Relaxed crystal structures

NbW2C2 (R-3m), relaxed in r2SCAN:
{"group": "R-3m", "cell": {"a": 3.06, "c": 22.135}, "sites": [["Nb", "3a", 0, 0, 0], ["W", "6c", 0, 0, 0.2191], ["C", "6c", 0, 0, 0.395]]}

VW2C2 (R-3m), relaxed in r2SCAN:
{"group": "R-3m", "cell": {"a": 2.972, "c": 21.643}, "sites": [["V", "3a", 0, 0, 0], ["W", "6c", 0, 0, 0.2211], ["C", "6c", 0, 0, 0.3894]]}
